LiBaTiH6 (F-43m)

LiBaTiH6 was derived from LiSrTiH6 (F-43m; itself a randomly generated crystal) by replacing Sr by Ba.

The geometry is from PBE (our DFT code, 420 eV cutoff) under symmetry constraints. Values from the machine-learned potential PET-OMat-S follow a separate relaxation.

Computing times, on virtual CPUs of a shared Intel Xeon (Granite Rapids) server
Method | k-points | One run
PBE (our DFT code) | 8×8×8 | 26 s on 1 CPU
r2SCAN (VASP) | 8×8×8 | not given
HSE06 (VASP) | 4×4×4 | not given
PET-OMat-S | n/a | under 1 s on 1 CPU
One run is the wall time to compute the 9-atom cell from scratch, at fixed geometry with those k-points, plus any analysis of its bands, orbitals and charges, which differs between methods.

The density of states is a broadened average over interpolated bands, and can be 20% or more from the value at the Fermi level itself. The spins were started parallel, and another order may lie lower.

The crystal is cubic (F-43m). Its primitive cell in POSCAR format:
LiBaTiH6
1.0
3.9508 -3.9508 0
3.9508 0 3.9508
0 -3.9508 3.9508
H Li Ti Ba
6 1 1 1
Direct
0.5114 0.5114 0.9886
0.5114 0.9886 0.9886
0.9886 0.5114 0.9886
0.5114 0.9886 0.5114
0.9886 0.5114 0.5114
0.9886 0.9886 0.5114
0.25 0.25 0.25
0.75 0.75 0.75
0.5 0.5 0.5

Property | PBE | PET-OMat-S
Formation energy (eV/atom) | −0.189 | −0.216
Spin moment per atom (μB) | 0.11 | n/a
Volume per atom (Å³) | 13.70 | 13.97
Bulk modulus (GPa) | n/a | 31
Density of states at E_F (states/eV per atom) | 0.70 | n/a

It has no band gap in PBE, and the states at the Fermi level are mainly Ti d.

At 0 K, PET-OMat-S finds no imaginary vibration in a supercell of 72 atoms.